Relaxed point defects in YGaO3 (P63cm)

Each is one defect in a periodic cell, named by the atoms that it adds and removes. Nearby atoms may have rearranged, and its site needn't be the most stable one. Unless it was free, the lattice is the bulk crystal's, which may come from another functional.

O in place of one Ga atom (Ga17O55Y18, charge +1, atomic moments summing to 1.7 μB), loosely relaxed in r2SCAN:
90
Lattice="9.0788 5.2417 0 0 10.4833 0 0 0 11.6222" pbc="T T T"
Y 3.022 5.26 0.017
Y 6.05 10.494 0.001
Y 3.018 8.759 0.325
Y 9.073 8.721 0.424
Y 6.041 6.992 0.494
Y 9.066 12.234 0.487
Y 6.062 13.979 0.467
Y 3.063 1.827 0.564
O 1.847 10.522 1.157
O 2.024 3.721 1.257
O 4.874 5.247 1.326
O 8.135 6.87 1.261
O 7.911 10.444 1.28
O 5.208 12.078 1.294
O 8.148 14.093 1.288
O 2.145 6.977 1.391
O 5.026 8.872 1.36
O 3.207 2.074 2.883
O 0.002 3.467 2.981
O 6.05 3.516 2.989
O 6.081 7.008 2.982
O 9.027 12.16 2.972
O 2.924 9.031 3.106
Ga 2.013 3.484 3.18
Ga 5.048 5.24 3.189
Ga 1.843 6.775 3.215
Ga 8.077 6.965 3.179
Ga 5.285 8.762 3.204
Ga 8.085 10.43 3.189
Ga 5.046 12.316 3.184
Ga 8.008 14.016 3.19
O 2.971 5.218 3.444
O 8.737 5.237 3.508
O 2.366 10.198 3.51
O 6.118 10.48 3.451
O 2.269 10.309 4.879
O 5.181 5.24 5.045
O 1.951 7.147 5.03
O 4.934 8.601 5.029
O 1.933 3.342 5.086
O 7.979 7.181 5.09
O 8.252 10.462 5.085
O 4.979 12.338 5.076
O 7.982 13.762 5.079
Y 3.019 5.219 5.808
Y 9.006 5.229 5.756
Y 6.065 10.481 5.825
Y 3.056 1.795 6.296
Y 0.006 3.473 6.298
Y 6.068 6.981 6.263
Y 9.071 12.225 6.292
Y 6.062 13.964 6.269
Y 3.065 8.647 6.377
O 0.97 1.538 7.066
O 3.959 3.628 7.108
O 1.186 5.242 7.126
O 7.22 5.231 7.077
O 3.967 6.806 7.117
O 0.966 8.906 7.07
O 6.964 8.871 7.13
O 4.144 10.467 7.081
O 6.969 12.081 7.124
O 3.048 1.765 8.762
O 0.018 3.459 8.799
O 6.046 3.506 8.785
O 0.002 7.015 8.755
O 6.051 6.963 8.768
O 3.044 8.716 8.824
Ga 1.033 1.725 8.976
Ga 4.044 3.497 9.012
Ga 1.019 5.248 8.996
Ga 7.041 5.237 8.977
Ga 4.065 6.955 9.004
Ga 0.987 8.737 8.968
Ga 7.051 8.717 8.997
Ga 4.032 10.507 8.988
Ga 7.06 12.241 8.997
O 9.05 5.235 9.219
O 6.02 10.492 9.238
O 3.05 5.239 9.254
O 1.057 8.602 10.847
O 1.122 1.838 10.861
O 4.11 3.382 10.895
O 0.856 5.287 10.855
O 6.867 5.253 10.862
O 4.124 7.127 10.875
O 7.095 8.595 10.858
O 3.867 10.538 10.873
O 7.153 12.358 10.86
Y 9.006 5.245 11.594

O in place of one Ga atom (Ga17O55Y18, charge +3, atomic moments summing to 1.7 μB), loosely relaxed in r2SCAN:
90
Lattice="9.0788 5.2417 0 0 10.4833 0 0 0 11.6222" pbc="T T T"
Y 3.051 5.262 0.026
Y 3.026 8.742 0.319
Y 3.069 1.777 0.389
Y 9.073 8.726 0.427
Y 6.045 6.99 0.491
Y 9.071 12.22 0.458
Y 6.056 13.975 0.456
O 1.851 10.52 1.14
O 2.111 3.616 1.31
O 4.888 5.244 1.339
O 8.166 6.853 1.297
O 7.914 10.452 1.285
O 5.145 12.074 1.285
O 8.168 14.1 1.306
O 2.141 6.974 1.4
O 5.02 8.875 1.368
O 3.154 2.124 2.879
O 6.084 7.024 2.983
O 9.063 8.751 2.982
O 9.011 12.172 2.979
O 6.057 13.962 2.98
O 2.901 9.087 3.103
Ga 1.929 3.566 3.23
Ga 5.048 5.236 3.189
Ga 1.846 6.804 3.22
Ga 8.026 7.062 3.175
Ga 5.272 8.776 3.2
Ga 8.068 10.462 3.188
Ga 5.111 12.281 3.157
Ga 7.982 13.888 3.175
O 2.947 5.224 3.448
O 8.686 5.225 3.431
O 6.116 10.507 3.443
O 2.33 10.234 3.518
O 2.25 10.345 4.902
O 5.179 5.238 5.033
O 1.947 7.167 5.025
O 4.938 8.608 5.017
O 4.921 12.33 5.025
O 1.925 3.322 5.092
O 8.016 7.101 5.064
O 8.246 10.467 5.078
O 8.005 13.842 5.058
Y 3.02 5.225 5.819
Y 6.061 10.483 5.837
Y 9.041 5.225 5.874
Y 3.059 1.802 6.338
Y 0.003 3.489 6.31
Y 6.06 6.974 6.265
Y 9.076 12.214 6.297
Y 6.047 13.973 6.263
Y 3.075 8.644 6.374
O 0.966 1.558 7.09
O 3.966 3.638 7.108
O 1.181 5.244 7.118
O 7.214 5.226 7.086
O 3.977 6.804 7.113
O 0.971 8.884 7.09
O 6.969 8.855 7.105
O 4.149 10.469 7.078
O 6.972 12.103 7.099
O 3.05 1.765 8.799
O 0.012 3.477 8.801
O 6.055 3.502 8.783
O 0.001 6.988 8.778
O 6.06 6.97 8.774
O 3.049 8.707 8.828
Ga 1.017 1.735 8.983
Ga 4.054 3.512 9.003
Ga 1.024 5.242 9.005
Ga 7.035 5.236 8.989
Ga 4.069 6.955 9.005
Ga 1.002 8.722 8.983
Ga 7.056 8.717 8.995
Ga 4.051 10.485 8.973
Ga 7.063 12.239 8.994
O 9.053 5.232 9.211
O 6.053 10.481 9.225
O 3.041 5.243 9.256
O 3.898 10.497 10.847
O 1.095 1.847 10.859
O 4.124 3.401 10.88
O 0.892 5.25 10.894
O 6.869 5.251 10.874
O 4.135 7.107 10.883
O 1.058 8.595 10.854
O 7.119 8.586 10.877
O 7.146 12.359 10.872
Y 9.005 5.233 11.58
Y 6.069 10.483 11.62

O in place of one Ga atom (Ga17O55Y18, charge -1), loosely relaxed in r2SCAN:
90
Lattice="9.0788 5.2417 0 0 10.4833 0 0 0 11.6222" pbc="T T T"
Y 0.03 0.018 0.038
Y 3.011 5.254 0
Y 9.066 8.737 0.448
Y 2.986 8.811 0.429
Y 6.042 3.495 0.455
Y 6.033 6.995 0.472
Y 9.072 12.241 0.484
Y 2.999 1.747 0.61
O 1.877 10.478 1.107
O 2.019 3.73 1.265
O 4.87 5.248 1.305
O 2.114 6.917 1.339
O 8.115 6.891 1.278
O 5.077 8.887 1.327
O 7.905 10.481 1.294
O 5.192 12.07 1.288
O 8.129 14.091 1.279
O 3.207 2.119 2.927
O 6.04 3.516 2.979
O 6.022 7.013 2.987
O 9.065 8.743 2.989
O 9.051 12.22 2.988
O 3.056 8.698 3.144
Ga 2.026 3.537 3.172
Ga 5.044 5.246 3.187
Ga 1.928 6.946 3.217
Ga 8.031 6.991 3.185
Ga 5.131 8.765 3.21
Ga 8.077 10.472 3.19
Ga 5.034 12.302 3.179
Ga 8.005 14.009 3.184
O 3.01 5.287 3.446
O 8.66 5.253 3.505
O 2.445 10.031 3.486
O 6.078 10.486 3.454
O 2.272 10.257 4.927
O 1.923 3.381 5.076
O 5.199 5.237 5.063
O 1.928 7.113 5.092
O 7.971 7.198 5.091
O 4.979 8.597 5.086
O 8.24 10.478 5.079
O 5 12.35 5.08
O 7.974 13.758 5.086
Y 9.042 5.223 5.698
Y 3.026 5.227 5.811
Y 6.065 10.48 5.818
Y 3.049 1.767 6.221
Y 0.006 3.484 6.29
Y 6.076 6.981 6.284
Y 9.073 12.224 6.299
Y 6.061 13.968 6.287
Y 3.06 8.659 6.367
O 0.966 1.547 7.049
O 3.949 3.604 7.101
O 1.186 5.239 7.121
O 7.252 5.229 7.093
O 3.975 6.804 7.129
O 0.946 8.904 7.086
O 6.973 8.876 7.122
O 4.164 10.481 7.091
O 6.968 12.083 7.121
O 3.029 1.752 8.747
O 9.073 12.238 8.749
O 0.006 3.474 8.757
O 6.048 3.499 8.779
O 6.063 6.978 8.773
O 3.037 8.724 8.788
Ga 1.027 1.735 8.973
Ga 4.029 3.48 9.006
Ga 1.006 5.242 8.991
Ga 7.068 5.24 8.996
Ga 4.053 6.976 9.012
Ga 0.994 8.741 8.977
Ga 7.062 8.729 8.994
Ga 4.033 10.503 8.987
Ga 7.064 12.233 8.995
O 0.003 0.007 9.241
O 3.03 5.234 9.243
O 6.057 10.488 9.221
O 1.084 1.923 10.842
O 0.834 5.275 10.847
O 1.058 8.563 10.833
O 3.911 10.519 10.844
O 4.096 3.362 10.879
O 6.879 5.251 10.861
O 4.115 7.128 10.867
O 7.113 8.601 10.856
O 7.146 12.365 10.856
Y 6.045 10.493 11.611

O in place of one Ga atom (Ga17O55Y18, charge -3), loosely relaxed in r2SCAN:
90
Lattice="9.0788 5.2417 0 0 10.4833 0 0 0 11.6222" pbc="T T T"
Y 3.03 5.241 0
Y 0.049 10.483 0.034
Y 0.005 3.497 0.471
Y 0.005 6.988 0.471
Y 6.057 7.006 0.477
Y 6.056 13.963 0.477
Y 3.013 8.768 0.614
Y 3.012 12.199 0.613
O 1.863 10.483 1.123
O 2.046 3.698 1.258
O 4.913 5.243 1.302
O 2.045 6.785 1.257
O 8.153 6.887 1.279
O 5.2 8.922 1.26
O 7.912 10.485 1.282
O 5.197 12.047 1.261
O 8.153 14.081 1.281
O 3.228 2.088 2.901
O 3.237 8.386 2.896
O 0.002 3.518 2.974
O 0.003 6.967 2.976
O 6.02 7.052 2.96
O 6.018 13.917 2.96
Ga 2.066 3.517 3.176
Ga 5.15 5.244 3.187
Ga 2.066 6.967 3.176
Ga 7.993 7.033 3.191
Ga 5.037 8.719 3.182
Ga 8.086 10.485 3.183
Ga 5.034 12.251 3.182
Ga 7.995 13.937 3.194
O 3.061 5.24 3.434
O 6.065 10.483 3.447
O 8.021 5.244 3.584
O 1.392 10.429 4.031
O 1.942 3.387 5.083
O 5.222 5.242 5.063
O 1.946 7.094 5.083
O 8 7.279 5.096
O 5.006 8.601 5.099
O 2.376 10.485 5.132
O 8.239 10.484 5.075
O 5.005 12.365 5.099
O 7.996 13.689 5.098
Y 0.006 0.003 5.648
Y 3.056 5.241 5.787
Y 6.058 10.483 5.798
Y 3.048 1.778 6.278
Y 0.019 3.504 6.297
Y 0.02 6.982 6.294
Y 6.094 6.996 6.274
Y 3.047 8.705 6.277
Y 6.093 13.972 6.274
O 0.936 1.606 7.102
O 3.984 3.653 7.121
O 1.222 5.242 7.125
O 7.233 5.241 7.101
O 3.986 6.827 7.121
O 0.936 8.88 7.1
O 6.983 8.893 7.128
O 4.197 10.483 7.12
O 6.983 12.073 7.128
O 3.039 1.758 8.768
O 0.005 3.503 8.767
O 0.006 6.981 8.766
O 6.067 6.991 8.78
O 3.039 8.724 8.766
O 6.065 13.976 8.78
Ga 1.02 1.747 8.987
Ga 4.049 3.488 9.009
Ga 1.015 5.241 8.991
Ga 7.077 5.241 8.991
Ga 4.051 6.994 9.008
Ga 1.019 8.736 8.985
Ga 7.072 8.734 8.991
Ga 4.028 10.483 9.005
Ga 7.072 12.232 8.991
O 6.066 10.484 9.231
O 3.041 5.242 9.253
O 0.011 10.484 9.251
O 1.09 1.924 10.844
O 0.844 5.242 10.839
O 1.091 8.56 10.842
O 7.154 8.591 10.844
O 7.154 12.378 10.844
O 4.123 3.349 10.875
O 6.887 5.242 10.856
O 4.123 7.134 10.875
O 3.901 10.483 10.856
Y 6.054 10.485 11.593

O in place of one Ga atom (Ga17O55Y18, charge +2, atomic moments summing to 2.6 μB), loosely relaxed in r2SCAN:
90
Lattice="9.0788 5.2417 0 0 10.4833 0 0 0 11.6222" pbc="T T T"
Y 3.042 5.26 0.02
Y 6.064 10.482 0.003
Y 3.057 1.779 0.38
Y 3.022 8.742 0.351
Y 9.067 8.723 0.438
Y 6.048 6.988 0.491
Y 9.065 12.231 0.463
Y 6.058 13.978 0.463
O 1.855 10.521 1.161
O 2.115 3.609 1.302
O 4.875 5.243 1.332
O 8.144 6.872 1.271
O 7.914 10.462 1.285
O 5.132 12.078 1.289
O 8.147 14.091 1.275
O 2.138 6.958 1.391
O 5.036 8.869 1.366
O 3.192 2.171 2.922
O 6.087 6.995 2.98
O 9.073 8.746 2.968
O 9.024 12.194 2.97
O 6.076 13.987 2.977
O 2.921 8.99 3.1
Ga 1.923 3.585 3.224
Ga 5.046 5.236 3.189
Ga 1.844 6.831 3.226
Ga 8.081 6.953 3.183
Ga 5.294 8.753 3.203
Ga 8.085 10.47 3.19
Ga 5.15 12.3 3.161
Ga 8.044 14.017 3.183
O 6.122 10.501 3.437
O 2.938 5.241 3.451
O 8.791 5.236 3.493
O 2.391 10.184 3.502
O 2.286 10.314 4.874
O 5.172 5.235 5.038
O 1.939 7.159 5.045
O 4.936 8.608 5.018
O 4.917 12.327 5.022
O 1.92 3.325 5.089
O 7.981 7.181 5.079
O 8.248 10.471 5.08
O 7.974 13.767 5.076
Y 3.013 5.224 5.823
Y 9.007 5.227 5.754
Y 6.061 10.482 5.829
Y 3.049 1.797 6.333
Y 6.065 6.981 6.263
Y 9.069 8.726 6.313
Y 9.062 12.224 6.306
Y 6.053 13.965 6.261
Y 3.062 8.642 6.384
O 0.958 1.542 7.069
O 3.957 3.629 7.109
O 1.182 5.243 7.128
O 7.211 5.227 7.074
O 3.973 6.803 7.118
O 0.961 8.905 7.078
O 6.952 8.872 7.122
O 4.146 10.471 7.075
O 6.953 12.085 7.118
O 3.044 1.758 8.797
O 0.005 3.469 8.797
O 6.05 3.505 8.785
O 6.057 6.97 8.78
O 3.047 8.709 8.817
O 9.073 12.241 8.782
Ga 1.002 1.72 8.968
Ga 4.052 3.51 8.999
Ga 1.018 5.242 9.004
Ga 7.041 5.237 8.98
Ga 4.069 6.959 9.008
Ga 0.991 8.738 8.974
Ga 7.05 8.718 8.999
Ga 4.042 10.482 8.975
Ga 7.054 12.239 8.999
O 9.046 5.233 9.23
O 6.03 10.483 9.242
O 3.046 5.243 9.259
O 1.094 1.854 10.848
O 4.119 3.393 10.876
O 6.866 5.249 10.87
O 0.884 5.252 10.886
O 4.122 7.117 10.885
O 1.071 8.604 10.853
O 7.113 8.597 10.875
O 3.881 10.491 10.856
O 7.134 12.354 10.871
Y 9.006 5.238 11.599

O in place of one Ga atom (Ga17O55Y18, charge -2, atomic moments summing to 0.9 μB), loosely relaxed in r2SCAN:
90
Lattice="9.0788 5.2417 0 0 10.4833 0 0 0 11.6222" pbc="T T T"
Y 0.044 10.483 0.041
Y 6.033 3.49 0.467
Y 6.035 6.992 0.468
Y 9.06 8.733 0.455
Y 9.056 12.233 0.455
Y 3.002 8.76 0.6
Y 3.003 12.207 0.6
O 1.867 10.482 1.136
O 2.014 3.698 1.253
O 4.858 5.241 1.296
O 2.012 6.783 1.25
O 8.126 6.88 1.269
O 5.196 8.906 1.278
O 7.907 10.482 1.286
O 5.195 12.061 1.278
O 8.124 14.087 1.27
O 3.23 2.14 2.897
O 3.237 8.329 2.894
O 6.044 3.504 2.978
O 6.047 6.976 2.976
O 9.062 8.739 2.994
O 9.061 12.223 2.992
Ga 2.018 3.53 3.17
Ga 5.041 5.242 3.181
Ga 2.017 6.946 3.167
Ga 8.023 6.977 3.178
Ga 5.05 8.698 3.182
Ga 8.068 10.483 3.182
Ga 5.045 12.264 3.182
Ga 8.021 13.989 3.178
O 3.011 5.239 3.442
O 8.659 5.241 3.508
O 6.068 10.481 3.451
O 2.845 10.463 3.893
O 1.925 3.369 5.082
O 5.193 5.243 5.063
O 1.923 7.115 5.079
O 7.956 7.198 5.09
O 4.986 8.593 5.091
O 2.138 10.489 5.106
O 8.231 10.483 5.075
O 4.982 12.37 5.091
O 7.957 13.767 5.089
Y 8.993 5.241 5.715
Y 3.016 5.243 5.793
Y 6.049 10.482 5.794
Y 3.041 1.792 6.306
Y 6.05 6.996 6.287
Y 3.041 8.693 6.299
Y 9.074 8.731 6.275
Y 9.074 12.236 6.276
Y 6.051 13.971 6.284
O 0.933 1.572 7.081
O 3.95 3.653 7.119
O 1.177 5.242 7.106
O 7.221 5.24 7.104
O 3.948 6.833 7.12
O 0.935 8.91 7.08
O 6.967 8.884 7.114
O 4.178 10.482 7.1
O 6.965 12.082 7.112
O 9.073 8.724 8.743
O 9.073 12.244 8.741
O 3.027 1.754 8.755
O 6.044 3.499 8.77
O 6.045 6.984 8.769
O 3.027 8.731 8.757
Ga 1.005 1.741 8.982
Ga 4.032 3.49 9.01
Ga 0.994 5.241 8.973
Ga 7.058 5.24 9.001
Ga 4.031 6.994 9.011
Ga 1.006 8.743 8.981
Ga 7.06 8.733 8.983
Ga 4.026 10.483 9
Ga 7.059 12.235 8.982
O 3.019 5.242 9.237
O 9.072 5.242 9.243
O 6.056 10.484 9.216
O 1.082 1.916 10.84
O 0.806 5.242 10.817
O 1.082 8.565 10.84
O 7.129 8.588 10.836
O 7.129 12.379 10.835
O 4.1 3.348 10.87
O 6.874 5.241 10.858
O 4.1 7.133 10.871
O 3.896 10.483 10.855
Y 2.992 5.239 11.607
Y 6.044 10.486 11.595

Y in place of one O atom (Ga18O53Y19, charge +1), loosely relaxed in r2SCAN:
90
Lattice="9.0788 5.2417 0 0 10.4833 0 0 0 11.6222" pbc="T T T"
Y 3.023 5.253 0.011
Y 0.033 10.403 0.013
Y 6.014 10.474 0.048
Y 6.072 3.517 0.32
Y 3.024 8.719 0.414
Y 0.05 6.956 0.554
Y 5.998 6.998 0.566
Y 3.011 12.179 0.573
O 4.834 5.182 1.213
O 2.161 6.859 1.24
O 5.174 12.172 1.247
O 8.152 14.045 1.179
O 5.073 8.887 1.266
O 1.832 10.401 1.255
O 1.786 3.563 1.631
O 8.264 7.2 1.629
O 8.109 10.244 1.622
O 6.727 4.665 2.939
O 5.81 7.024 2.975
O 0.232 7.157 2.961
O 3.022 8.728 2.996
O 3.09 11.904 2.951
Ga 3.072 3.444 3.175
Y 0.059 3.603 3.189
Ga 4.954 5.225 3.188
Ga 7.651 6.261 3.164
Ga 2.078 7.086 3.21
Ga 4.939 8.703 3.216
Ga 2.036 10.374 3.206
Ga 7.488 11.373 3.161
Ga 5.043 12.243 3.207
Ga 8.1 13.89 3.184
O 3.062 5.524 3.482
O 0.137 10.298 3.453
O 5.741 10.379 3.475
O 1.791 3.392 4.73
O 8.116 7.249 4.734
O 8.251 10.33 4.729
O 5.182 5.219 5.146
O 4.92 8.543 5.148
O 2.188 10.447 5.136
O 4.975 12.371 5.149
O 7.977 13.821 5.137
O 1.926 7.163 5.16
Y 3.013 5.274 5.799
Y 0.03 10.431 5.796
Y 6.003 10.441 5.789
Y 0 6.995 6.257
Y 5.997 6.963 6.272
Y 3.016 8.722 6.342
Y 3.035 12.191 6.259
Y 6.047 13.969 6.341
Y 9.064 8.712 6.368
O 0.894 1.636 7.081
O 3.888 3.619 7.12
O 1.122 5.165 7.081
O 7.256 5.282 7.109
O 3.947 6.814 7.14
O 0.894 8.863 7.133
O 7.023 8.855 7.086
O 4.205 10.493 7.126
O 6.99 12.021 7.12
O 0.026 6.954 8.75
O 6.041 6.999 8.756
O 3.029 8.733 8.826
O 2.991 12.187 8.752
O 6.054 3.497 8.863
O 9.062 8.704 8.949
Ga 1.034 1.674 8.978
Ga 3.975 3.467 9
Ga 1.021 5.268 8.973
Ga 7.073 5.276 8.997
Ga 4.036 6.98 9.007
Ga 1.002 8.702 8.998
Ga 6.987 8.713 8.984
Ga 4.028 10.481 9.009
Ga 7.085 12.169 8.998
O 2.989 5.246 9.243
O 0.015 10.473 9.246
O 6.036 10.432 9.256
O 1.143 1.797 10.871
O 3.999 3.319 10.872
O 0.855 5.278 10.859
O 6.955 5.357 10.891
O 4.144 7.078 10.867
O 1.059 8.562 10.853
O 7.04 8.567 10.878
O 3.896 10.527 10.888
O 7.196 12.255 10.871
Y 9.063 8.699 11.605

Y in place of one O atom (Ga18O53Y19, charge +3), loosely relaxed in r2SCAN:
90
Lattice="9.0788 5.2417 0 0 10.4833 0 0 0 11.6222" pbc="T T T"
Y 3.049 5.288 0.013
Y 0.019 10.468 0.039
Y 3.028 8.754 0.45
Y 6.048 13.973 0.369
Y 0.013 7.018 0.496
Y 3.043 12.203 0.467
Y 6.011 7.019 0.555
O 5.16 12.078 1.22
O 8.098 14.132 1.231
O 4.878 5.168 1.271
O 2.094 6.843 1.347
O 5.091 8.971 1.286
O 1.904 10.498 1.294
O 1.707 3.56 1.584
O 8.252 7.13 1.593
O 8.145 10.159 1.6
O 5.759 7.11 2.937
O 3.16 12.209 2.942
O 9.001 12.429 2.948
O 3.027 8.743 2.985
O 5.967 13.829 2.961
Ga 2.699 3.53 3.163
Ga 5.23 5.217 3.191
Ga 7.559 6.096 3.158
Ga 2.051 7.049 3.188
Y 8.975 8.548 3.182
Ga 4.957 8.774 3.184
Ga 2.096 10.431 3.198
Ga 7.765 11.092 3.174
Ga 5.043 12.227 3.18
Ga 7.962 14.134 3.174
O 3.231 5.266 3.443
O 5.976 10.591 3.443
O 0.261 10.299 3.472
O 1.697 3.369 4.738
O 8.081 7.215 4.745
O 8.309 10.247 4.75
O 1.935 7.095 5.027
O 5.224 5.22 5.12
O 4.973 8.667 5.076
O 2.274 10.518 5.09
O 4.939 12.39 5.112
O 7.958 13.81 5.083
Y 3.06 5.266 5.82
Y 0.047 10.457 5.778
Y 6.022 10.5 5.84
Y 6.042 6.993 6.232
Y 6.065 3.503 6.319
Y 0.02 7.026 6.267
Y 3.044 8.751 6.28
Y 3.054 12.206 6.306
Y 0.003 3.487 6.407
O 0.912 1.634 7.081
O 3.909 3.646 7.111
O 1.151 5.212 7.075
O 7.266 5.3 7.1
O 3.963 6.856 7.078
O 0.938 8.871 7.083
O 7.025 8.876 7.078
O 4.208 10.486 7.121
O 7.03 12.054 7.105
O 6.024 7.017 8.741
O 6.063 3.501 8.841
O 0.043 7.005 8.756
O 3.025 8.731 8.8
O 3.021 12.216 8.766
O 0.001 3.499 8.944
Ga 1.047 1.677 8.97
Ga 4.016 3.503 8.993
Ga 1.052 5.313 8.968
Ga 7.076 5.291 8.995
Ga 4.043 7.005 8.991
Ga 1.02 8.736 8.998
Ga 6.983 8.728 8.969
Ga 4.026 10.48 8.995
Ga 7.096 12.215 8.992
O 3.026 5.284 9.231
O 0.034 10.471 9.248
O 6.046 10.469 9.223
O 1.145 1.813 10.854
O 4.007 3.379 10.875
O 0.895 5.335 10.858
O 6.948 5.354 10.886
O 4.12 7.11 10.895
O 1.067 8.599 10.896
O 7.037 8.572 10.858
O 3.879 10.502 10.86
O 7.207 12.279 10.873
Y 9.074 8.738 11.552
Y 6.007 10.479 11.597

Y in place of one O atom (Ga18O53Y19, charge +5), loosely relaxed in r2SCAN:
90
Lattice="9.0788 5.2417 0 0 10.4833 0 0 0 11.6222" pbc="T T T"
Y 3.035 5.279 0.018
Y 0.03 10.459 0.018
Y 6.018 10.469 0.017
Y 6.054 13.977 0.312
Y 0.016 7.026 0.483
Y 6.012 6.982 0.482
Y 3.028 8.736 0.476
Y 3.054 12.198 0.482
O 4.87 5.15 1.278
O 5.213 12.124 1.278
O 8.081 14.174 1.277
O 2.092 6.838 1.363
O 5.138 8.876 1.363
O 1.852 10.494 1.362
O 1.728 3.593 1.6
O 8.302 7.188 1.598
O 8.131 10.182 1.599
O 5.956 6.859 2.937
O 3.188 12.21 2.936
O 9.016 12.377 2.937
O 3.027 8.734 3.01
O 6.054 13.977 3.006
Y 0.001 3.493 3.187
Ga 2.725 3.496 3.177
Ga 5.079 5.185 3.193
Ga 7.72 6.374 3.177
Ga 2.047 7.038 3.198
Ga 4.986 8.737 3.198
Ga 2.049 10.432 3.198
Ga 7.715 11.092 3.176
Ga 5.076 12.288 3.193
Ga 8.006 13.975 3.193
O 3.186 5.261 3.464
O 5.956 10.611 3.464
O 9.019 15.575 3.463
O 1.721 3.379 4.753
O 8.12 7.302 4.753
O 8.32 10.282 4.752
O 1.922 7.083 5.032
O 5.01 8.606 5.031
O 2.148 10.519 5.031
O 5.266 5.238 5.092
O 4.937 12.424 5.091
O 7.959 13.788 5.092
Y 3.057 5.26 5.852
Y 0.004 10.448 5.852
Y 6.022 10.499 5.852
Y 0.012 7.004 6.294
Y 6.035 6.99 6.293
Y 3.027 8.736 6.257
Y 3.036 12.213 6.295
Y 6.054 13.977 6.337
Y 0 3.493 6.434
O 0.911 1.632 7.09
O 3.907 3.629 7.115
O 1.159 5.211 7.089
O 7.245 5.287 7.114
O 3.955 6.869 7.083
O 0.946 8.865 7.084
O 7.013 8.88 7.089
O 4.181 10.473 7.084
O 7.011 12.049 7.114
O 0.036 7.009 8.767
O 6.019 7.008 8.767
O 3.028 8.737 8.808
O 3.031 12.193 8.767
O 6.057 13.979 8.874
Ga 1.057 1.673 8.98
O 0.001 3.494 8.962
Ga 4.007 3.489 9.003
Ga 1.052 5.316 8.98
Ga 7.075 5.274 9.003
Ga 4.03 7.006 9.003
Ga 1.029 8.732 9.004
Ga 6.975 8.735 8.98
Ga 4.024 10.47 9.004
Ga 7.087 12.205 9.003
O 3.03 5.279 9.239
O 0.034 10.465 9.24
O 6.021 10.468 9.239
O 1.161 1.799 10.869
O 3.994 3.361 10.889
O 0.89 5.343 10.869
O 6.968 5.345 10.889
O 4.112 7.114 10.911
O 1.081 8.606 10.911
O 7.031 8.58 10.869
O 3.889 10.487 10.911
O 7.201 12.26 10.889
Y -0.001 3.493 11.543

Y in place of one O atom (Ga18O53Y19, charge -1), loosely relaxed in r2SCAN:
90
Lattice="9.0788 5.2417 0 0 10.4833 0 0 0 11.6222" pbc="T T T"
Y 3.001 5.208 0.005
Y 6.015 10.461 0.042
Y 9.03 8.617 0.216
Y 3.028 8.7 0.415
Y 6.053 3.5 0.493
Y 6.024 6.946 0.506
Y 0.038 6.969 0.477
Y 3.004 12.151 0.571
O 8.121 6.806 1.131
O 2.131 6.833 1.244
O 5.095 8.828 1.248
O 1.804 10.366 1.225
O 8.186 14.052 1.216
O 4.81 5.233 1.257
O 5.146 12.111 1.267
O 1.9 3.637 1.564
O 8.132 10.343 1.572
O 6.267 3.856 2.913
O 3.05 11.866 2.93
O 6.004 6.984 2.968
O 0.262 7.127 2.977
O 3.061 8.782 2.974
Ga 7.326 11.352 3.126
Ga 3.145 3.303 3.208
Y 0.68 4.673 3.208
Ga 5.069 5.29 3.202
Ga 2.133 7.211 3.226
Ga 8.21 7.264 3.165
Ga 5.014 8.626 3.203
Ga 1.953 10.404 3.185
Ga 5.169 12.442 3.202
Ga 8.111 14.02 3.169
O 0.034 10.428 3.43
O 3.011 5.559 3.48
O 5.728 10.297 3.494
O 1.843 3.462 4.797
O 8.27 10.426 4.82
O 5.172 5.214 5.128
O 4.895 8.474 5.147
O 2.138 10.425 5.121
O 4.973 12.35 5.125
O 7.984 13.812 5.103
O 7.95 7.047 5.184
O 1.906 7.157 5.167
Y 3.03 5.271 5.834
Y 5.995 10.412 5.767
Y 9.046 15.69 5.791
Y 3.016 12.188 6.232
Y 6.036 6.938 6.301
Y 2.999 8.722 6.343
Y 9.021 8.661 6.316
Y 9.049 12.219 6.285
Y 6.032 13.932 6.313
O 0.943 1.619 7.093
O 3.884 3.6 7.11
O 1.116 5.165 7.085
O 6.98 8.891 7.109
O 4.19 10.494 7.104
O 6.97 12.007 7.106
O 7.203 5.174 7.16
O 3.912 6.806 7.17
O 0.88 8.844 7.151
O 6.046 6.99 8.781
O 3.034 8.751 8.812
O 3.016 12.182 8.764
O 9.062 12.167 8.776
O 5.998 13.888 8.804
O 9.046 8.675 8.857
Ga 1.03 1.692 8.979
Ga 3.993 3.434 9.013
Ga 0.987 5.204 8.977
Ga 7.033 5.206 9
Ga 4.024 6.964 9.008
Ga 0.993 8.698 8.993
Ga 7.007 8.715 8.986
Ga 4.024 10.481 9.001
Ga 7.044 12.171 9.001
O 2.98 5.187 9.247
O 0.006 10.483 9.245
O 6.014 10.453 9.261
O 6.856 5.189 10.833
O 4.096 7.058 10.843
O 1.081 8.524 10.824
O 1.166 1.839 10.854
O 4.034 3.304 10.905
O 0.822 5.196 10.859
O 7.068 8.613 10.86
O 3.893 10.499 10.89
O 7.161 12.278 10.89
Y 9.062 15.667 11.605
